Relaxed structures: P6/mmm TiB2(10-12) on Immm Na2PtO2(010)

3 cells of TiB2(10-12) on 2 of Na2PtO2(010), with [10-1-1] along [100]; the film is strained by +3.0% and +2.0% in the plane and −0.4% along its normal. The learned potential PET-MAD placed the film on the substrate, for up to three pairs of terminations. DFT then relaxed up to 6 Å on each side of the interface, with the rest of the substrate held and the rest of the film rigid, and the same atoms of each slab alone.

The interface (48 B, 32 Na, 32 O, 16 Pt and 24 Ti atoms), relaxed in r2SCAN+rVV10:
152
Lattice="6.2719 0 0 0 9.351 0 0 0 43.2" pbc="T T F"
O 0 3.378 7.54
O 3.136 3.378 7.54
O 3.135 5.975 7.535
O 6.271 5.975 7.535
Na 1.568 1.813 7.554
Na 4.704 1.813 7.554
Pt 1.566 4.676 7.576
Pt 4.702 4.676 7.576
Na 1.57 7.54 7.559
Na 4.706 7.54 7.559
Pt 3.134 9.349 9.736
Pt 6.27 9.349 9.736
O 1.565 1.315 9.779
O 4.701 1.315 9.779
Na 3.132 3.062 9.813
Na 6.268 3.062 9.813
Na 0.001 6.29 9.813
Na 3.136 6.29 9.813
O 1.566 8.034 9.78
O 4.702 8.034 9.78
Na 1.568 1.646 12.068
Na 4.704 1.646 12.068
O 0 3.351 12.068
O 3.136 3.351 12.068
Pt 1.568 4.676 12.068
Pt 4.704 4.676 12.068
O 0 6 12.068
O 3.136 6 12.068
Na 1.568 7.705 12.068
Na 4.704 7.705 12.068
Pt 0 0 14.338
Pt 3.136 0 14.338
O 1.568 1.325 14.338
O 4.704 1.325 14.338
Na 0 3.03 14.338
Na 3.136 3.03 14.338
Na 0 6.321 14.338
Na 3.136 6.321 14.338
O 1.568 8.026 14.338
O 4.704 8.026 14.338
Na 1.568 1.646 16.607
Na 4.704 1.646 16.607
O 0 3.351 16.607
O 3.136 3.351 16.607
Pt 1.568 4.676 16.607
Pt 4.704 4.676 16.607
O 0 6 16.607
O 3.136 6 16.607
Na 1.568 7.705 16.607
Na 4.704 7.705 16.607
O 1.568 1.317 18.817
O 1.568 8.034 18.817
Pt 3.139 0 18.875
Pt 6.269 0 18.863
O 4.704 1.317 18.922
Na 3.151 3.04 18.875
Na 6.255 3.046 18.89
Na 3.151 6.312 18.875
Na 6.255 6.306 18.89
O 4.704 8.035 18.922
Na 1.552 1.656 21.017
Na 1.552 7.696 21.016
O 3.135 3.355 21.146
O 3.135 5.997 21.146
Na 4.713 1.639 21.237
O 0.001 3.357 21.202
Pt 1.568 4.676 21.172
Pt 4.704 4.676 21.183
O 0.001 5.995 21.202
Na 4.713 7.713 21.237
O 1.567 1.26 23.165
O 1.567 8.092 23.165
Pt 0.014 0 23.427
Na 2.989 3.023 23.416
Na 2.989 6.329 23.416
Pt 3.077 0 23.532
Na 0.175 3.031 23.509
Na 0.175 6.321 23.508
O 4.684 1.377 23.619
O 4.684 7.975 23.619
Ti 4.76 1.503 25.564
Ti 4.76 7.846 25.564
Ti 4.716 4.675 25.71
B 0.695 4.675 25.989
B 0.74 1.556 26.131
B 0.74 7.793 26.131
B 0.013 3.101 26.334
B 0.013 6.248 26.334
B 0.039 9.35 26.435
Ti 2.329 3.11 26.899
Ti 2.329 6.239 26.899
Ti 2.319 9.35 26.9
B 4.708 3.1 27.32
B 4.708 6.248 27.32
B 4.704 9.35 27.339
B 3.942 1.554 27.767
B 3.937 4.674 27.78
B 3.942 7.795 27.767
Ti 0.054 4.674 28.248
Ti 0.043 1.551 28.295
Ti 0.043 7.798 28.295
B 2.428 1.555 28.702
B 2.421 4.674 28.699
B 2.428 7.794 28.702
B 1.666 3.115 29.153
B 1.666 6.234 29.153
B 1.67 9.35 29.164
Ti 4.047 3.115 29.609
Ti 4.047 6.233 29.609
Ti 4.041 9.35 29.611
B 0.153 3.118 30.077
B 0.153 6.231 30.077
B 0.154 9.35 30.084
B 5.667 1.559 30.523
B 5.67 4.674 30.519
B 5.667 7.789 30.523
Ti 1.764 1.558 30.984
Ti 1.764 4.675 30.984
Ti 1.764 7.792 30.984
B 4.151 1.557 31.433
B 4.151 4.674 31.433
B 4.151 7.791 31.433
B 3.39 -0.001 31.882
B 3.39 3.116 31.882
B 3.39 6.233 31.882
Ti 5.774 3.116 32.353
Ti 5.774 6.233 32.353
Ti 5.774 9.35 32.353
B 1.869 3.116 32.797
B 1.869 6.233 32.797
B 1.869 9.35 32.797
B 1.099 1.558 33.254
B 1.099 4.675 33.254
B 1.099 7.792 33.254
Ti 3.536 1.556 33.669
Ti 3.536 4.673 33.669
Ti 3.536 7.79 33.669
B 5.85 1.558 34.239
B 5.85 4.675 34.239
B 5.85 7.792 34.239
B 5.083 3.115 34.652
B 5.083 6.232 34.652
B 5.083 9.349 34.652
Ti 1.258 3.114 35.067
Ti 1.258 6.231 35.067
Ti 1.258 9.348 35.067
B 3.48 -0.001 35.446
B 3.48 3.116 35.446
B 3.48 6.233 35.446
B 2.705 1.557 35.73
B 2.705 4.674 35.73
B 2.705 7.791 35.73

The strained slab of P6/mmm TiB2(10-12) alone (48 B and 24 Ti atoms), relaxed in r2SCAN+rVV10:
72
Lattice="6.2719 0 0 0 9.351 0 0 0 24" pbc="T T F"
Ti 4.734 1.555 6.973
Ti 4.734 4.672 6.973
Ti 4.734 7.789 6.973
B 0.714 1.555 7.393
B 0.714 4.672 7.393
B 0.714 7.789 7.393
B 0.02 3.113 7.653
B 0.02 6.23 7.654
B 0.02 9.347 7.654
Ti 2.322 3.113 8.221
Ti 2.322 6.23 8.221
Ti 2.322 9.347 8.221
B 4.709 3.113 8.641
B 4.709 6.23 8.641
B 4.709 9.347 8.641
B 3.943 1.555 9.087
B 3.943 4.672 9.087
B 3.943 7.789 9.087
Ti 0.046 1.555 9.6
Ti 0.046 4.672 9.6
Ti 0.046 7.789 9.6
B 2.424 1.555 10.021
B 2.424 4.672 10.021
B 2.424 7.789 10.021
B 1.67 3.113 10.476
B 1.67 6.23 10.476
B 1.67 9.347 10.476
Ti 4.051 3.113 10.924
Ti 4.051 6.23 10.924
Ti 4.051 9.347 10.924
B 0.159 3.113 11.4
B 0.159 6.23 11.4
B 0.159 9.347 11.4
B 5.674 1.555 11.842
B 5.674 4.672 11.842
B 5.674 7.789 11.842
Ti 1.772 1.555 12.304
Ti 1.772 4.672 12.304
Ti 1.772 7.789 12.304
B 4.159 1.555 12.753
B 4.159 4.672 12.753
B 4.159 7.789 12.753
B 3.398 3.114 13.202
B 3.398 6.231 13.202
B 3.398 9.348 13.202
Ti 5.782 3.113 13.673
Ti 5.782 6.23 13.673
Ti 5.782 9.347 13.673
B 1.877 3.113 14.117
B 1.877 6.23 14.117
B 1.877 9.347 14.117
B 1.107 1.555 14.573
B 1.107 4.672 14.573
B 1.107 7.789 14.573
Ti 3.544 1.553 14.988
Ti 3.544 4.67 14.988
Ti 3.544 7.787 14.988
B 5.858 1.555 15.559
B 5.858 4.672 15.559
B 5.858 7.789 15.559
B 5.091 3.112 15.972
B 5.091 6.23 15.972
B 5.091 9.347 15.972
Ti 1.266 3.112 16.387
Ti 1.266 6.229 16.387
Ti 1.266 9.346 16.387
B 3.487 3.114 16.766
B 3.487 6.231 16.766
B 3.487 9.348 16.766
B 2.713 1.554 17.05
B 2.713 4.671 17.05
B 2.713 7.788 17.05

The interface (48 B, 32 Na, 32 O, 16 Pt and 24 Ti atoms), relaxed in r2SCAN+rVV10:
152
Lattice="6.2719 0 0 0 9.351 0 0 0 43.2" pbc="T T F"
Na 1.568 1.813 7.574
Na 4.704 1.813 7.574
O 0 3.378 7.56
O 3.136 3.378 7.56
Pt 1.566 4.676 7.596
Pt 4.702 4.676 7.596
O 3.135 5.975 7.554
O 6.271 5.975 7.554
Na 1.57 7.54 7.578
Na 4.706 7.54 7.578
O 1.565 1.315 9.799
O 4.701 1.315 9.799
Na 3.132 3.062 9.833
Na 6.268 3.062 9.833
Na 0.001 6.29 9.832
Na 3.136 6.29 9.832
O 1.566 8.034 9.799
O 4.702 8.034 9.799
Pt 3.134 9.349 9.755
Pt 6.27 9.349 9.755
Na 1.568 1.646 12.088
Na 4.704 1.646 12.088
O 0 3.351 12.088
O 3.136 3.351 12.088
Pt 1.568 4.676 12.088
Pt 4.704 4.676 12.088
O 0 6 12.088
O 3.136 6 12.088
Na 1.568 7.705 12.088
Na 4.704 7.705 12.088
Pt 0 0 14.357
Pt 3.136 0 14.357
O 1.568 1.325 14.357
O 4.704 1.325 14.357
Na 0 3.03 14.357
Na 3.136 3.03 14.357
Na 0 6.321 14.357
Na 3.136 6.321 14.357
O 1.568 8.026 14.357
O 4.704 8.026 14.357
Na 1.568 1.646 16.627
Na 4.704 1.646 16.627
O 0 3.351 16.627
O 3.136 3.351 16.627
Pt 1.568 4.676 16.627
Pt 4.704 4.676 16.627
O 0 6 16.627
O 3.136 6 16.627
Na 1.568 7.705 16.627
Na 4.704 7.705 16.627
O 4.707 1.316 18.828
O 4.707 8.034 18.828
Pt 0.008 -0.001 18.906
Pt 3.138 -0.001 18.881
Na 0.018 3.034 18.877
Na 3.119 3.059 18.935
Na 0.018 6.316 18.876
Na 3.119 6.291 18.935
O 1.576 1.318 18.957
O 1.576 8.032 18.957
Na 4.657 1.692 21.015
Na 4.657 7.657 21.015
O 0 3.35 21.095
O 0 5.997 21.093
Pt 1.569 4.674 21.214
Pt 4.69 4.674 21.2
Na 1.632 1.646 21.286
O 3.126 3.366 21.325
O 3.126 5.981 21.324
Na 1.631 7.701 21.286
O 4.556 1.23 23.117
O 4.556 8.112 23.118
Na 6.175 2.955 23.268
Na 6.175 6.389 23.267
Pt 2.986 9.347 23.505
Pt 6.093 9.347 23.559
O 1.426 1.301 23.992
Na 3.21 2.908 24.047
Na 3.21 6.432 24.044
O 1.426 8.041 23.992
B 5.617 3.115 25.638
B 5.617 6.221 25.637
B 5.517 9.344 25.566
B 4.842 4.668 25.843
B 4.865 1.592 25.931
B 4.865 7.744 25.931
Ti 0.907 1.563 26.086
Ti 0.907 7.773 26.086
Ti 0.815 4.668 26.304
B 3.239 4.668 26.585
B 3.282 1.553 26.676
B 3.282 7.783 26.676
B 2.493 3.107 27.064
B 2.493 6.229 27.064
B 2.518 9.343 27.086
Ti 4.85 9.343 27.642
Ti 4.84 3.117 27.672
Ti 4.84 6.219 27.672
B 0.993 3.102 28.047
B 0.993 6.233 28.047
B 1 9.343 28.016
B 0.232 1.545 28.491
B 0.219 4.668 28.511
B 0.232 7.791 28.491
Ti 2.594 1.547 28.948
Ti 2.578 4.668 28.942
Ti 2.594 7.788 28.947
B 4.978 1.548 29.426
B 4.971 4.668 29.441
B 4.978 7.788 29.426
B 4.209 3.106 29.878
B 4.209 6.23 29.877
B 4.212 9.343 29.872
Ti 0.322 3.105 30.33
Ti 0.322 6.23 30.33
Ti 0.326 9.343 30.318
B 2.692 3.109 30.787
B 2.692 6.226 30.787
B 2.692 9.343 30.787
B 1.939 1.551 31.232
B 1.939 4.668 31.232
B 1.939 7.785 31.232
Ti 4.318 1.551 31.692
Ti 4.318 4.668 31.692
Ti 4.318 7.785 31.692
B 0.426 1.551 32.159
B 0.426 4.668 32.159
B 0.426 7.785 32.159
B 5.932 3.11 32.593
B 5.932 6.227 32.593
B 5.932 9.344 32.593
Ti 2.048 3.109 33.022
Ti 2.048 6.226 33.022
Ti 2.048 9.343 33.022
B 4.418 3.109 33.528
B 4.418 6.226 33.528
B 4.418 9.343 33.528
B 3.654 1.551 33.981
B 3.654 4.668 33.981
B 3.654 7.785 33.981
Ti 6.061 1.549 34.414
Ti 6.061 4.666 34.414
Ti 6.061 7.783 34.414
B 2.095 1.551 34.999
B 2.095 4.668 34.999
B 2.095 7.785 34.999
B 1.371 3.108 35.234
B 1.371 6.225 35.234
B 1.371 9.342 35.234
Ti 3.693 3.11 35.681
Ti 3.693 6.227 35.681
Ti 3.693 9.344 35.681

The strained slab of P6/mmm TiB2(10-12) alone (48 B and 24 Ti atoms), relaxed in r2SCAN+rVV10:
72
Lattice="6.2719 0 0 0 9.351 0 0 0 24" pbc="T T F"
B 5.649 3.106 6.958
B 5.649 6.223 6.958
B 5.649 9.34 6.958
B 4.891 1.548 7.251
B 4.891 4.665 7.251
B 4.891 7.782 7.251
Ti 0.85 1.548 7.605
Ti 0.85 4.665 7.605
Ti 0.85 7.782 7.605
B 3.282 1.548 8.019
B 3.282 4.665 8.02
B 3.282 7.782 8.02
B 2.512 3.106 8.433
B 2.512 6.223 8.433
B 2.512 9.341 8.433
Ti 4.839 3.106 9.008
Ti 4.839 6.223 9.008
Ti 4.839 9.34 9.008
B 1 3.106 9.41
B 1 6.223 9.41
B 1 9.34 9.41
B 0.233 1.548 9.876
B 0.233 4.665 9.876
B 0.233 7.782 9.876
Ti 2.601 1.548 10.315
Ti 2.601 4.665 10.315
Ti 2.601 7.782 10.315
B 4.977 1.548 10.793
B 4.977 4.665 10.793
B 4.977 7.782 10.793
B 4.218 3.106 11.239
B 4.218 6.223 11.239
B 4.218 9.34 11.239
Ti 0.329 3.106 11.696
Ti 0.329 6.223 11.696
Ti 0.329 9.34 11.696
B 2.701 3.106 12.156
B 2.701 6.223 12.156
B 2.701 9.34 12.156
B 1.948 1.548 12.602
B 1.948 4.665 12.602
B 1.948 7.782 12.602
Ti 4.327 1.548 13.061
Ti 4.327 4.665 13.061
Ti 4.327 7.782 13.061
B 0.435 1.548 13.529
B 0.435 4.665 13.529
B 0.435 7.782 13.529
B 5.941 3.106 13.963
B 5.941 6.223 13.963
B 5.941 9.34 13.963
Ti 2.057 3.105 14.391
Ti 2.057 6.222 14.391
Ti 2.057 9.339 14.391
B 4.426 3.106 14.898
B 4.426 6.223 14.898
B 4.426 9.34 14.898
B 3.662 1.548 15.35
B 3.662 4.665 15.35
B 3.662 7.782 15.35
Ti 6.07 1.546 15.784
Ti 6.07 4.663 15.784
Ti 6.07 7.78 15.784
B 2.104 1.548 16.368
B 2.104 4.665 16.368
B 2.104 7.782 16.368
B 1.38 3.105 16.604
B 1.38 6.222 16.604
B 1.38 9.339 16.604
Ti 3.702 3.107 17.051
Ti 3.702 6.224 17.051
Ti 3.702 9.341 17.051
